Relaxed surfaces of Sn3Ti4C4Ta2 (P-6m2)

Miller indices refer to the conventional cell with roughly a = 3.2 Å, c = 21.6 Å. A slab's termination, or an adsorbate's site, needn't be the most stable one. Unless it was free, the lattice is the bulk crystal's, which may come from another functional.

A (11-20) slab (24 C, 18 Sn, 12 Ta and 24 Ti atoms), relaxed in r2SCAN:
78
Lattice="5.5018 0 0 0 21.5196 0 0 0 22.8412" pbc="T T F"
Sn 5.232 9.298 7.225
Sn 5.232 12.221 7.225
Sn 0.322 0 7.282
Ti 2.071 2.354 7.572
C 3.775 3.393 7.579
C 1.756 5.988 7.568
Ti 3.446 7.026 7.55
Ti 3.446 14.493 7.55
C 1.756 15.532 7.568
C 3.775 18.127 7.579
Ti 2.071 19.166 7.572
Ta 0.017 4.696 7.712
Ta 0.017 16.823 7.712
Sn 2.918 0 8.841
Sn 2.602 9.353 8.79
Sn 2.602 12.167 8.79
Ti 4.667 2.272 9.019
C 0.959 3.395 9.047
C 4.578 6.01 9.039
Ti 0.889 7.115 9.03
Ti 0.889 14.405 9.03
C 4.578 15.509 9.039
C 0.959 18.124 9.047
Ti 4.667 19.248 9.019
Ta 2.768 4.695 9.057
Ta 2.768 16.825 9.057
Sn 5.385 9.347 10.537
Sn 5.385 12.172 10.537
Sn 0.11 0 10.613
Ti 1.894 2.324 10.621
C 3.721 3.359 10.64
Ta 0.014 4.704 10.627
C 1.809 6.046 10.64
Ti 3.629 7.095 10.613
Ti 3.629 14.425 10.613
C 1.809 15.474 10.64
Ta 0.014 16.816 10.627
C 3.721 18.16 10.64
Ti 1.894 19.196 10.621
Sn 2.861 0 12.228
Ti 4.645 2.324 12.22
C 0.97 3.359 12.201
Ta 2.765 4.704 12.215
C 4.56 6.046 12.202
Ti 0.878 7.095 12.228
Ti 0.878 14.425 12.228
C 4.56 15.474 12.202
Ta 2.765 16.816 12.215
C 0.97 18.16 12.201
Ti 4.645 19.196 12.22
Sn 2.634 9.347 12.304
Sn 2.634 12.172 12.304
Ti 1.916 2.272 13.822
C 3.71 3.395 13.794
Ta 0.017 4.695 13.784
C 1.827 6.01 13.802
Ti 3.64 7.115 13.811
Ti 3.64 14.405 13.811
C 1.827 15.509 13.802
Ta 0.017 16.825 13.784
C 3.71 18.124 13.794
Ti 1.916 19.248 13.822
Sn 0.167 0 14
Sn 5.353 9.353 14.052
Sn 5.353 12.167 14.052
Ta 2.767 4.696 15.129
Ta 2.767 16.823 15.129
Ti 4.822 2.354 15.269
C 1.024 3.393 15.262
C 4.507 5.988 15.273
Ti 0.695 7.026 15.291
Ti 0.695 14.493 15.291
C 4.507 15.532 15.273
C 1.024 18.127 15.262
Ti 4.822 19.166 15.269
Sn 3.073 0 15.559
Sn 2.481 9.298 15.616
Sn 2.481 12.221 15.616

A (11-20) slab with CO added as an adsorbate (49 C, 1 O, 36 Sn, 24 Ta and 48 Ti atoms), relaxed in r2SCAN with the first 78 atoms held:
158
Lattice="11.0036 0 0 0 21.5196 0 0 0 22.8412" pbc="T T F"
Sn 0.322 0 6.032
Sn 5.824 0 6.032
Sn 5.232 9.298 5.975
Sn 10.733 9.298 5.975
Sn 5.232 12.221 5.975
Sn 10.733 12.221 5.975
Ti 2.071 2.354 6.322
Ti 7.573 2.354 6.322
C 3.775 3.393 6.329
C 9.277 3.393 6.329
C 1.756 5.988 6.318
C 7.257 5.988 6.318
Ti 3.446 7.026 6.3
Ti 8.948 7.026 6.3
Ti 3.446 14.493 6.3
Ti 8.948 14.493 6.3
C 1.756 15.532 6.318
C 7.257 15.532 6.318
C 3.775 18.127 6.329
C 9.277 18.127 6.329
Ti 2.071 19.166 6.322
Ti 7.573 19.166 6.322
Ta 0.017 4.696 6.462
Ta 5.518 4.696 6.462
Ta 0.017 16.823 6.462
Ta 5.518 16.823 6.462
Sn 2.602 9.353 7.54
Sn 8.104 9.353 7.54
Sn 2.602 12.167 7.54
Sn 8.104 12.167 7.54
Sn 2.918 0 7.591
Sn 8.42 0 7.591
Ti 4.667 2.272 7.769
Ti 10.169 2.272 7.769
C 0.959 3.395 7.797
C 6.461 3.395 7.797
Ta 2.768 4.695 7.807
Ta 8.27 4.695 7.807
C 4.578 6.01 7.789
C 10.08 6.01 7.789
Ti 0.889 7.115 7.78
Ti 6.391 7.115 7.78
Ti 0.889 14.405 7.78
Ti 6.391 14.405 7.78
C 4.578 15.509 7.789
C 10.08 15.509 7.789
Ta 2.768 16.825 7.807
Ta 8.27 16.825 7.807
C 0.959 18.124 7.797
C 6.461 18.124 7.797
Ti 4.667 19.248 7.769
Ti 10.169 19.248 7.769
Sn 5.385 9.347 9.287
Sn 10.887 9.347 9.287
Sn 5.385 12.172 9.287
Sn 10.887 12.172 9.287
Sn 0.11 0 9.363
Sn 5.611 0 9.363
Ti 1.894 2.324 9.371
Ti 7.396 2.324 9.371
C 3.721 3.359 9.39
C 9.222 3.359 9.39
Ta 0.014 4.704 9.377
Ta 5.516 4.704 9.377
C 1.809 6.046 9.39
C 7.311 6.046 9.39
Ti 3.629 7.095 9.363
Ti 9.131 7.095 9.363
Ti 3.629 14.425 9.363
Ti 9.131 14.425 9.363
C 1.809 15.474 9.39
C 7.311 15.474 9.39
Ta 0.014 16.816 9.377
Ta 5.516 16.816 9.377
C 3.721 18.16 9.39
C 9.222 18.16 9.39
Ti 1.894 19.196 9.371
Ti 7.396 19.196 9.371
C 6.468 18.154 10.947
Sn 2.857 -0.001 10.977
Ti 4.646 2.325 10.966
Ti 10.151 2.316 10.969
C 0.969 3.353 10.956
C 6.475 3.366 10.951
Ta 2.768 4.705 10.961
Ta 8.256 4.717 10.955
C 4.566 6.045 10.95
C 10.06 6.039 10.953
Ti 0.878 7.096 10.971
Ti 6.372 7.106 10.969
Sn 2.635 12.171 11.049
Sn 8.137 12.171 11.049
Ti 0.878 14.424 10.978
Ti 6.379 14.422 10.978
C 4.558 15.474 10.951
C 10.062 15.473 10.951
Ta 2.764 16.817 10.965
Ta 8.267 16.813 10.961
C 0.969 18.161 10.951
Ti 4.644 19.192 10.967
Ti 10.149 19.199 10.978
Sn 8.367 21.515 10.976
Sn 2.632 9.347 11.054
Sn 8.148 9.348 11.053
C 3.716 3.398 12.543
C 9.228 3.388 12.544
Ta 0.03 4.696 12.527
Ta 5.548 4.691 12.548
C 1.838 6.016 12.54
C 7.326 15.504 12.545
Ta 0.014 16.823 12.534
Ta 5.515 16.82 12.532
C 3.708 18.128 12.54
C 9.207 18.118 12.546
Ti 1.92 2.276 12.579
Ti 7.423 2.272 12.551
C 7.32 6.027 12.553
Ti 3.652 7.118 12.554
Ti 9.123 7.082 12.58
Ti 3.637 14.405 12.562
Ti 9.142 14.399 12.558
C 1.827 15.511 12.554
Ti 7.409 19.236 12.559
Ti 1.911 19.255 12.573
Sn 5.646 21.511 12.724
Sn 0.172 0.041 12.798
Sn 5.364 9.358 12.795
Sn 10.846 9.351 12.801
Sn 5.356 12.171 12.799
Sn 10.86 12.166 12.802
Ta 2.774 4.707 13.871
Ta 2.767 16.83 13.878
Ta 8.26 16.81 13.875
Ti 4.818 2.332 14.002
C 1.045 3.405 13.99
C 6.511 3.353 13.987
Ta 8.326 4.637 13.975
C 4.519 5.991 14.02
C 10.055 6.015 13.997
Ti 6.205 7.039 14.041
Ti 0.729 7.052 14.023
Ti 0.693 14.493 14.04
Ti 6.196 14.496 14.045
C 4.504 15.532 14.022
C 10.005 15.529 14.022
C 1.019 18.127 14.01
C 6.524 18.125 14.008
Ti 4.817 19.163 14.018
Ti 10.33 19.176 14
Ti 10.264 2.451 14.218
Sn 8.522 21.502 14.216
Sn 3.061 21.511 14.312
Sn 2.504 9.314 14.352
Sn 7.994 9.307 14.361
Sn 2.488 12.227 14.362
Sn 7.986 12.223 14.362
C 9.145 3.687 15.616
O 9.846 2.884 16.207

A (11-20) slab with CO added as an adsorbate (49 C, 1 O, 36 Sn, 24 Ta and 48 Ti atoms), relaxed in r2SCAN with the first 78 atoms held:
158
Lattice="11.0036 0 0 0 21.5196 0 0 0 22.8412" pbc="T T F"
Sn 0.322 0 6.032
Sn 5.824 0 6.032
Sn 5.232 9.298 5.975
Sn 10.733 9.298 5.975
Sn 5.232 12.221 5.975
Sn 10.733 12.221 5.975
Ti 2.071 2.354 6.322
Ti 7.573 2.354 6.322
C 3.775 3.393 6.329
C 9.277 3.393 6.329
C 1.756 5.988 6.318
C 7.257 5.988 6.318
Ti 3.446 7.026 6.3
Ti 8.948 7.026 6.3
Ti 3.446 14.493 6.3
Ti 8.948 14.493 6.3
C 1.756 15.532 6.318
C 7.257 15.532 6.318
C 3.775 18.127 6.329
C 9.277 18.127 6.329
Ti 2.071 19.166 6.322
Ti 7.573 19.166 6.322
Ta 0.017 4.696 6.462
Ta 5.518 4.696 6.462
Ta 0.017 16.823 6.462
Ta 5.518 16.823 6.462
Sn 2.602 9.353 7.54
Sn 8.104 9.353 7.54
Sn 2.602 12.167 7.54
Sn 8.104 12.167 7.54
Sn 2.918 0 7.591
Sn 8.42 0 7.591
Ti 4.667 2.272 7.769
Ti 10.169 2.272 7.769
C 0.959 3.395 7.797
C 6.461 3.395 7.797
Ta 2.768 4.695 7.807
Ta 8.27 4.695 7.807
C 4.578 6.01 7.789
C 10.08 6.01 7.789
Ti 0.889 7.115 7.78
Ti 6.391 7.115 7.78
Ti 0.889 14.405 7.78
Ti 6.391 14.405 7.78
C 4.578 15.509 7.789
C 10.08 15.509 7.789
Ta 2.768 16.825 7.807
Ta 8.27 16.825 7.807
C 0.959 18.124 7.797
C 6.461 18.124 7.797
Ti 4.667 19.248 7.769
Ti 10.169 19.248 7.769
Sn 5.385 9.347 9.287
Sn 10.887 9.347 9.287
Sn 5.385 12.172 9.287
Sn 10.887 12.172 9.287
Sn 0.11 0 9.363
Sn 5.611 0 9.363
Ti 1.894 2.324 9.371
Ti 7.396 2.324 9.371
C 3.721 3.359 9.39
C 9.222 3.359 9.39
Ta 0.014 4.704 9.377
Ta 5.516 4.704 9.377
C 1.809 6.046 9.39
C 7.311 6.046 9.39
Ti 3.629 7.095 9.363
Ti 9.131 7.095 9.363
Ti 3.629 14.425 9.363
Ti 9.131 14.425 9.363
C 1.809 15.474 9.39
C 7.311 15.474 9.39
Ta 0.014 16.816 9.377
Ta 5.516 16.816 9.377
C 3.721 18.16 9.39
C 9.222 18.16 9.39
Ti 1.894 19.196 9.371
Ti 7.396 19.196 9.371
Ti 10.137 2.304 10.942
C 6.459 3.356 10.943
C 4.577 6.043 10.946
Ti 0.882 7.105 10.95
Sn 2.825 0.034 11.039
Ti 4.623 2.325 10.966
C 0.984 3.333 10.95
Ta 2.782 4.7 10.973
Ta 8.261 4.704 10.976
C 10.05 6.066 10.956
Ti 6.416 7.082 10.994
Sn 2.623 9.357 11.048
Sn 2.637 12.175 11.046
Ti 0.876 14.422 10.98
Ti 6.382 14.423 10.978
C 4.56 15.474 10.952
C 10.058 15.473 10.952
Ta 2.763 16.817 10.966
Ta 8.264 16.817 10.966
C 0.966 18.16 10.952
C 6.466 18.163 10.952
Ti 4.639 19.2 10.973
Ti 10.147 19.197 10.971
Sn 8.359 21.51 10.972
Sn 8.198 9.301 11.14
Sn 8.142 12.151 11.05
Ta 0.015 4.681 12.379
Ti 7.372 2.244 12.532
C 3.707 3.395 12.54
C 9.19 3.369 12.487
Ta 5.511 4.687 12.534
C 1.856 6.021 12.506
Ti 3.683 7.134 12.513
Ta 0.011 16.822 12.535
Ta 5.515 16.826 12.537
C 3.701 18.126 12.548
C 9.206 18.128 12.542
C 7.35 5.988 12.587
Ti 3.641 14.402 12.558
Ti 9.137 14.398 12.562
C 1.823 15.506 12.551
C 7.326 15.51 12.555
Ti 1.902 19.25 12.579
Ti 7.408 19.256 12.575
Sn 5.626 0.008 12.745
Ti 1.862 2.374 12.692
Ti 9.244 7.008 12.73
Sn 0.15 0.041 12.804
Sn 5.416 9.347 12.787
Sn 5.365 12.163 12.792
Sn 10.849 12.154 12.819
Sn 10.861 9.332 12.853
Ta 8.212 4.582 13.906
Ta 2.796 4.793 13.943
Ta 2.759 16.819 13.879
Ta 8.264 16.828 13.878
Ti 4.752 2.379 14.028
Ti 10.128 2.389 14.043
C 6.491 3.357 14.009
C 4.519 5.998 14.026
Ti 0.857 7.006 14.028
Ti 0.69 14.492 14.043
Ti 6.193 14.488 14.041
C 4.504 15.528 14.022
C 10.001 15.53 14.021
C 1.017 18.122 14.017
C 6.514 18.132 14.012
Ti 4.811 19.176 14.016
Ti 10.318 19.165 14.018
Ti 6.229 7.009 14.052
C 0.809 3.573 14.159
C 10.185 5.677 14.242
Sn 3.026 0.013 14.33
Sn 2.569 9.324 14.295
Sn 8.539 21.504 14.314
Sn 7.999 9.276 14.405
Sn 2.491 12.232 14.362
Sn 7.983 12.213 14.384
C 0.301 4.842 14.733
O 1.353 5.59 15.364
